Relaxed structures from a DFT study of randomly placed Si vacancies in WSi2 (I4/mmm); 5.8 per 100 lattice sites, or 9% of the Si sites

They can include metastable forms, forms that only their symmetry keeps from distorting, and reference structures, such as a clean host or a free molecule. Many lattices were held, and may come from another functional. Learned potentials proposed many of the starting structures, and made any amorphous part.

A periodic cell (115 Si and 63 W atoms), relaxed in PBEsol with the lattice free:
178
Lattice="-11.0667 4.7392 3.9447 6.3304 9.4845 7.9008 1.5784 7.9009 -11.8441" pbc="T T T"
Si -4.684 10.975 -9.267
Si -1.646 10.963 -9.255
Si 1.564 7.894 -9.208
Si 1.561 11.046 -9.205
W -0.026 6.316 -7.899
W -0.007 9.464 -7.883
W -6.316 12.622 -7.907
W -0.017 12.615 -7.89
W 3.148 12.62 -7.891
W -3.166 9.503 -7.833
Si 1.646 7.814 -6.573
Si 1.567 11.034 -6.557
Si -7.892 11.054 -6.585
Si -4.657 14.13 -6.555
Si -7.894 14.207 -6.59
Si 1.576 14.199 -6.577
Si -1.635 7.894 -6.544
Si -4.682 11.102 -6.508
Si -1.635 11.067 -6.511
Si -1.668 14.127 -6.546
Si 4.849 14.11 -6.534
Si -3.227 6.281 -5.266
Si 0.1 6.325 -5.305
Si -0.073 9.411 -5.251
Si 3.154 9.409 -5.254
Si -6.225 9.465 -5.265
Si -6.261 12.636 -5.25
Si -6.323 15.779 -5.276
Si 6.322 15.764 -5.254
Si -0.068 12.622 -5.244
Si 3.201 12.621 -5.25
Si -3.16 15.735 -5.246
W -1.612 7.696 -3.979
W 1.569 7.899 -3.957
W -7.888 11.041 -4.042
W -7.904 14.219 -3.95
W 1.568 14.195 -3.954
W 1.503 4.79 -3.912
W -1.545 4.962 -3.918
W -4.722 7.891 -3.95
W -4.818 11.021 -3.885
W -1.55 11.003 -3.915
W 1.551 11.026 -3.939
W 4.7 11.018 -3.926
W -4.779 14.224 -3.92
W -1.564 14.245 -3.918
W 4.709 14.247 -3.932
Si -3.145 9.397 -2.685
Si -3.177 12.611 -2.745
Si 3.169 15.845 -2.66
Si -0.027 3.253 -2.624
Si -0.076 9.352 -2.622
Si -9.349 9.484 -2.561
Si 3.138 9.473 -2.624
Si -6.36 12.585 -2.589
Si -0.028 12.593 -2.63
Si 3.148 12.625 -2.629
Si -0.016 15.805 -2.629
Si 6.318 15.804 -2.627
Si -6.228 15.867 -2.589
Si -3.248 15.885 -2.588
Si -3.265 18.866 -2.595
Si -6.4 9.433 -2.545
Si -4.687 4.797 -1.351
Si 1.693 17.492 -1.367
Si 4.629 17.487 -1.356
Si -1.57 4.837 -1.315
Si 1.549 4.813 -1.323
Si -4.725 7.898 -1.306
Si 1.513 7.851 -1.329
Si -4.789 11.04 -1.315
Si -1.61 10.971 -1.327
Si 4.769 11.07 -1.33
Si -4.732 14.247 -1.315
Si -1.583 14.196 -1.331
Si 1.576 14.233 -1.333
Si 4.742 14.215 -1.329
Si -1.605 17.385 -1.31
Si 1.558 11.026 -1.234
W 3.172 12.648 -0.092
W 0.005 0.013 -0.009
W -3.115 3.22 -0.048
W -0.006 3.167 0.015
W -6.3 6.312 0.02
W 3.167 6.341 0.015
W -6.271 9.474 0.045
W -3.178 9.493 0.037
W -0.012 9.451 0.006
W 3.17 9.476 -0.021
W -3.153 12.62 0.001
W -0.015 12.637 -0.025
W -6.286 12.661 0.037
W -3.117 15.759 0.024
W 0.038 15.808 -0.009
W 3.162 15.799 -0.011
W -3.115 19.002 0.019
W 0.027 18.971 -0.007
W -0.01 6.338 0.093
W -3.141 6.355 0.071
Si -7.923 7.941 1.193
Si -7.942 11.059 1.22
Si -4.737 17.383 1.178
Si -1.64 1.578 1.293
Si -4.73 4.714 1.284
Si -1.59 4.726 1.334
Si -7.906 4.753 1.31
Si 1.57 4.759 1.312
Si -4.762 7.912 1.334
Si -1.581 7.939 1.273
Si 1.598 7.974 1.332
Si -4.747 11.053 1.325
Si -1.515 11.06 1.318
Si 4.658 11.146 1.329
Si 1.637 14.121 1.308
Si -4.74 14.221 1.312
Si -1.551 14.225 1.308
Si 4.69 14.171 1.348
Si -1.557 17.384 1.309
Si 1.624 17.397 1.317
Si -6.33 6.319 2.626
Si -3.159 6.313 2.632
Si -0.002 6.34 2.638
Si 3.154 6.335 2.64
Si -9.484 6.354 2.619
Si -6.355 9.488 2.624
Si -3.143 9.488 2.644
Si 0.105 9.576 2.628
Si 3.089 9.623 2.623
Si 0.12 12.581 2.622
Si -6.34 12.654 2.638
Si -3.147 12.652 2.635
Si 6.323 12.694 2.642
Si -3.16 15.817 2.624
Si 0.043 15.784 2.623
Si -3.172 18.959 2.623
W -4.743 4.699 3.867
W -7.913 7.9 3.941
W 4.745 7.933 3.937
W -1.556 14.228 3.937
W 1.579 14.209 3.944
W -4.717 17.409 3.932
W -1.539 17.395 3.87
W -4.739 7.901 3.951
W -1.576 7.901 3.951
W 1.596 7.879 3.962
W -4.739 11.082 3.957
W -1.586 11.081 3.959
W 4.758 11.103 3.963
W -4.73 14.257 3.965
W 1.596 11.079 4.075
Si 3.207 12.745 5.198
Si -6.318 9.474 5.255
Si -3.167 9.472 5.266
Si 0.027 9.505 5.268
Si 3.172 9.484 5.276
Si -6.333 12.684 5.272
Si -3.152 12.68 5.268
Si 0.011 12.672 5.289
Si -3.08 15.917 5.297
Si 0.035 15.864 5.275
Si -1.578 7.895 6.571
Si 1.586 7.9 6.569
Si -4.736 11.078 6.584
Si -1.567 11.073 6.579
Si 4.738 11.095 6.569
Si -4.754 14.27 6.567
Si -1.572 14.301 6.589
Si 1.593 11.088 6.679
W -6.322 9.478 7.805
W -0.034 9.443 7.866
W -3.157 9.49 7.886
W 3.209 9.459 7.863
W -3.17 12.651 7.898
W -0.024 12.705 7.862
W -3.199 15.816 7.918
Si -1.531 11.065 9.187
Si -4.755 14.246 9.202
Si -3.149 12.637 10.508

A periodic cell (115 Si and 63 W atoms), relaxed in PBEsol with the lattice free:
178
Lattice="-11.0814 4.7112 3.9527 6.3413 9.4466 7.9011 -1.5753 7.8817 -11.8717" pbc="T T T"
Si -7.894 10.978 -9.252
Si -1.571 7.893 -9.235
W 0.007 9.478 -7.997
W -6.354 9.457 -7.871
W -3.138 9.456 -7.886
W -12.625 12.596 -7.914
Si -4.752 11.075 -6.654
Si -4.749 7.909 -6.574
Si 1.503 10.972 -6.551
Si -11.051 14.181 -6.588
Si -1.49 7.981 -6.549
Si -10.975 10.956 -6.547
Si -7.95 11.005 -6.534
Si -1.485 10.968 -6.547
Si -7.827 14.134 -6.533
Si -4.825 14.187 -6.538
Si -3.157 6.3 -5.287
Si 0.023 6.355 -5.267
Si -3.11 9.472 -5.269
Si -3.231 12.613 -5.292
Si 0.004 12.594 -5.268
Si -6.371 9.527 -5.237
Si -9.439 12.564 -5.249
W -1.586 4.697 -3.968
W -4.739 7.858 -3.961
W -4.71 11.008 -3.952
W 1.572 14.219 -3.95
W -7.87 7.815 -3.93
W -1.611 7.835 -3.936
W -7.929 11.044 -3.917
W -11.104 11.062 -3.931
W -1.605 11.085 -3.938
W 1.625 11.086 -3.938
W -7.966 14.209 -3.936
W -4.687 14.194 -3.922
W -1.576 14.2 -3.942
W -1.583 17.339 -3.864
W 1.596 17.35 -3.864
Si 0.016 9.446 -2.756
Si -9.482 9.456 -2.755
Si -6.34 12.614 -2.765
Si 0.02 3.133 -2.652
Si -6.329 6.268 -2.657
Si -3.154 6.275 -2.658
Si -6.336 9.455 -2.655
Si -3.165 9.46 -2.654
Si 3.183 12.617 -2.652
Si -6.353 15.768 -2.743
Si 0.027 6.289 -2.646
Si -3.164 12.61 -2.637
Si 0.008 12.609 -2.638
Si -9.554 12.689 -2.594
Si -3.18 15.793 -2.636
Si -0.001 15.778 -2.61
Si 3.198 15.777 -2.635
Si -4.747 4.67 -1.353
Si -7.917 11.029 -1.351
Si -7.916 17.351 -1.351
Si -4.673 17.402 -1.354
Si -4.673 20.4 -1.369
Si -1.577 4.707 -1.333
Si -11.067 7.85 -1.338
Si -4.738 7.842 -1.334
Si 1.61 7.843 -1.261
Si -7.915 7.853 -1.334
Si -1.579 7.854 -1.35
Si -4.747 11.039 -1.339
Si -1.552 10.997 -1.324
Si 1.594 11.015 -1.346
Si -7.948 14.186 -1.32
Si -4.765 14.19 -1.341
Si -1.582 14.187 -1.307
Si 1.598 14.198 -1.313
Si -1.629 17.393 -1.339
Si 1.592 17.41 -1.301
W -3.165 3.096 -0.114
W -6.317 9.428 -0.093
W 0.01 9.427 -0.117
W 3.216 9.46 -0.051
W 0.024 3.145 -0.023
W -6.313 6.245 -0.022
W -9.471 6.265 -0.007
W -3.17 6.283 -0.017
W -0.024 6.26 -0.035
W -9.499 9.411 -0.032
W -3.165 9.428 -0.026
W -9.443 12.545 0.04
W -6.312 12.602 -0.025
W -3.154 12.58 0.001
W 0.014 12.61 -0.013
W 3.173 12.605 -0.019
W -3.151 15.744 0.005
W -6.302 15.781 -0.018
W 0.007 15.772 0.011
W 3.191 15.769 0.001
W -6.34 18.922 -0.009
W -3.138 18.918 -0.015
Si -7.885 4.627 1.283
Si -4.661 4.622 1.341
Si -1.661 4.639 1.342
Si 1.581 4.781 1.32
Si -7.804 7.939 1.337
Si -4.805 7.918 1.34
Si -1.526 7.882 1.308
Si -7.838 10.94 1.324
Si -4.818 10.914 1.338
Si -1.511 10.914 1.332
Si 1.556 10.884 1.297
Si -7.905 14.157 1.297
Si -4.739 14.167 1.3
Si -1.568 14.159 1.317
Si 1.592 14.154 1.305
Si 4.777 14.182 1.31
Si -4.643 17.421 1.345
Si -1.615 1.663 1.354
Si -1.632 17.424 1.371
Si -3.14 6.248 2.629
Si -9.471 6.267 2.609
Si -6.33 6.315 2.627
Si 0.097 6.462 2.607
Si 3.008 6.479 2.619
Si -9.428 9.427 2.632
Si -3.155 9.42 2.63
Si 3.169 9.385 2.615
Si -6.322 12.518 2.617
Si -3.147 12.539 2.607
Si 0.031 12.473 2.625
Si 3.17 12.541 2.601
Si -6.321 15.741 2.603
Si 0.016 15.741 2.621
Si -3.15 15.787 2.637
Si -6.261 18.901 2.641
Si -0.04 3.183 2.654
W -7.893 4.721 3.945
W -4.762 4.722 3.889
W -4.722 7.837 3.892
W 1.633 10.908 3.888
W -1.629 10.998 3.944
W 4.806 11.015 3.896
W -4.733 14.131 3.929
W -1.571 14.128 3.927
W 1.596 14.135 3.919
W -1.531 4.79 3.981
W 1.568 4.765 3.962
W -7.919 7.823 3.974
W -1.614 7.823 3.952
W -7.895 10.989 3.952
W -4.73 11.009 3.963
W -4.765 17.274 3.966
W 1.426 8.155 4.098
Si -6.311 9.407 5.212
Si 0.026 12.457 5.216
Si 3.168 12.472 5.22
Si -6.32 15.726 5.244
Si -0.013 6.343 5.306
Si 3.092 6.424 5.255
Si -3.136 9.408 5.279
Si -3.156 12.535 5.259
Si -6.376 12.567 5.259
Si -3.147 15.719 5.25
Si 1.581 10.852 6.483
Si -7.852 7.908 6.589
Si -1.609 7.896 6.576
Si 4.689 7.946 6.566
Si 1.549 7.996 6.61
Si -4.789 10.947 6.581
Si 4.752 10.947 6.553
Si -1.565 10.976 6.632
Si -4.723 14.131 6.567
Si -1.559 14.114 6.561
W 0.065 12.571 7.838
W -3.175 9.446 7.901
W -6.41 9.511 7.931
W -6.311 12.577 7.889
W -3.182 12.585 7.866
Si -4.707 11.022 9.218
Si 1.574 11.083 9.239
Si -4.776 14.139 9.208

A periodic cell (115 Si and 63 W atoms), relaxed in PBEsol with the lattice free:
178
Lattice="-4.7445 -4.7428 11.856 -9.4704 9.4944 0.0108 -6.3007 -9.4906 -7.8957" pbc="T T T"
W -15.764 0.01 -7.865
Si -7.837 -7.87 -6.557
Si -11.025 -4.736 -6.574
Si -14.195 -1.592 -6.57
Si -12.623 -3.169 -5.258
Si -12.605 0.08 -5.263
Si -9.428 -6.306 -5.247
Si -6.213 -6.243 -5.204
Si -9.398 -3.147 -5.243
Si -15.775 0.009 -5.25
W -14.198 -1.59 -4.031
W -7.873 -11.058 -3.939
W -11.031 -7.893 -3.928
W -7.856 -7.9 -3.931
W -7.897 -4.763 -3.896
W -11.04 -4.722 -3.941
W -4.68 -4.711 -3.887
W -11.037 -1.573 -3.947
W -7.91 -1.532 -3.909
W -14.212 1.574 -3.927
W -11.041 1.571 -3.923
Si -6.274 -3.148 -2.719
Si -12.615 3.168 -2.684
Si -9.44 -9.481 -2.617
Si -12.612 -6.316 -2.615
Si -9.452 -6.318 -2.621
Si -6.261 -6.313 -2.614
Si -15.713 -3.108 -2.604
Si -12.724 -3.067 -2.583
Si -9.463 -3.144 -2.621
Si -3.076 -3.137 -2.587
Si -15.654 -0.062 -2.579
Si -12.714 -0.082 -2.586
Si -9.477 0.015 -2.63
Si -6.253 0.006 -2.629
Si -9.572 3.255 -2.583
Si -7.852 -7.897 -1.322
Si -14.196 -4.702 -1.289
Si -11.048 -4.736 -1.309
Si -7.866 -4.738 -1.305
Si -4.682 -4.713 -1.307
Si -17.268 -1.554 -1.31
Si -11.103 -1.578 -1.292
Si -7.862 -1.58 -1.313
Si -1.615 -1.566 -1.326
Si -4.632 -1.517 -1.338
Si -4.615 1.489 -1.346
Si -14.154 1.585 -1.278
Si -11.055 1.596 -1.329
Si -7.91 1.591 -1.313
Si -7.974 4.743 -1.289
Si -11.038 -7.9 -1.197
W -9.431 -9.519 -0.085
W -12.535 3.233 -0.081
W -12.652 -6.297 -0.012
W -9.43 -6.304 -0.016
W -6.299 -6.319 0.015
W -15.801 -3.2 0.022
W -12.595 -3.192 0.045
W -9.463 -3.16 0.019
W -6.299 -3.155 0.009
W -3.181 -3.135 0.026
W -12.603 0.023 0.033
W -9.479 -0.005 0.018
W -6.313 0.011 0.02
W -15.768 0.071 0.039
W -9.473 3.092 0.018
W -6.303 3.158 0.004
W -9.441 6.396 0.009
W -3.128 0.009 0.098
Si -17.326 -1.565 1.236
Si -14.222 -1.571 1.242
Si -14.134 -7.912 1.322
Si -7.929 -7.94 1.324
Si -11.051 -4.803 1.324
Si -7.875 -4.766 1.336
Si -4.634 -4.807 1.341
Si -17.4 -4.705 1.347
Si -14.213 -4.74 1.348
Si -11.068 -1.581 1.336
Si -7.887 -1.583 1.327
Si -4.711 -1.603 1.33
Si -1.559 -1.622 1.32
Si -7.919 1.599 1.33
Si -4.721 1.597 1.322
Si -7.972 4.736 1.307
Si -10.93 -11.019 1.396
Si -11.119 1.638 1.353
Si -14.083 1.714 1.359
Si -12.538 -9.46 2.624
Si -12.543 -6.404 2.628
Si -9.497 -6.413 2.63
Si -15.783 -6.325 2.638
Si -6.271 -6.345 2.64
Si -3.093 -3.267 2.624
Si -12.659 -3.151 2.645
Si -9.476 -3.176 2.65
Si -6.291 -3.185 2.641
Si -12.649 0.048 2.641
Si -9.485 0.015 2.644
Si -6.305 0.006 2.644
Si -3.134 0.002 2.641
Si -9.598 3.221 2.623
Si -6.324 3.178 2.642
Si -9.561 6.245 2.606
Si -15.868 -3.104 2.656
Si -15.862 -0.047 2.693
W -17.829 -1.584 3.639
W -7.9 -7.954 3.945
W -11.013 -7.948 3.936
W -14.205 -1.587 3.922
W -14.169 -11.045 3.979
W -11.007 -11.029 4.011
W -14.215 -7.904 3.962
W -17.354 -4.764 3.969
W -14.205 -4.754 3.959
W -7.901 -4.774 3.966
W -11.049 -4.731 3.959
W -4.752 -4.744 3.978
W -11.055 -1.58 3.967
W -7.89 -1.585 3.955
W -4.728 -1.584 3.951
W -14.255 1.546 3.963
W -11.04 1.555 3.995
W -7.896 1.588 3.952
W -7.885 4.733 3.959
W -11.043 4.752 4.054
Si -12.662 3.127 5.179
Si -9.41 -9.454 5.316
Si -12.481 -6.461 5.311
Si -9.53 -6.415 5.317
Si -6.353 -6.393 5.268
Si -15.791 -6.298 5.275
Si -18.916 -3.162 5.3
Si -12.664 -3.16 5.274
Si -9.465 -3.188 5.28
Si -6.308 -3.19 5.267
Si -3.15 -3.151 5.279
Si -16.039 -2.884 5.256
Si -12.702 -0.01 5.272
Si -9.483 0.009 5.27
Si -6.298 0.015 5.27
Si -9.466 3.163 5.282
Si -12.516 -9.383 5.35
Si -7.912 -7.942 6.616
Si -11.057 -4.789 6.601
Si -4.733 -4.771 6.578
Si -14.226 -4.713 6.564
Si -11.062 -1.587 6.593
Si -7.879 -1.585 6.596
Si -4.749 -1.589 6.582
Si -14.31 -1.533 6.565
Si -14.294 1.513 6.571
Si -11.08 1.58 6.593
Si -7.888 1.581 6.6
Si -11.063 4.73 6.585
Si -7.884 -4.751 6.691
W -3.159 -3.156 7.838
W -9.442 -6.323 7.923
W -6.291 -6.332 7.888
W -12.648 -3.146 7.909
W -9.498 -3.136 7.881
W -6.266 -3.131 7.896
W -15.826 -0.003 7.885
W -12.626 -0.01 7.916
W -9.465 -0.003 7.915
W -6.32 -0.034 7.89
W -12.656 3.138 7.897
W -9.489 3.15 7.916
Si -4.752 -4.721 9.224
Si -11.055 -1.588 9.241
Si -7.863 -1.639 9.227
Si -11.085 1.578 9.232
Si -14.358 1.469 9.284
Si -6.297 -3.19 10.534
Si -9.459 -0.009 10.538
Si -12.666 3.213 10.535
W -11.059 1.579 11.853
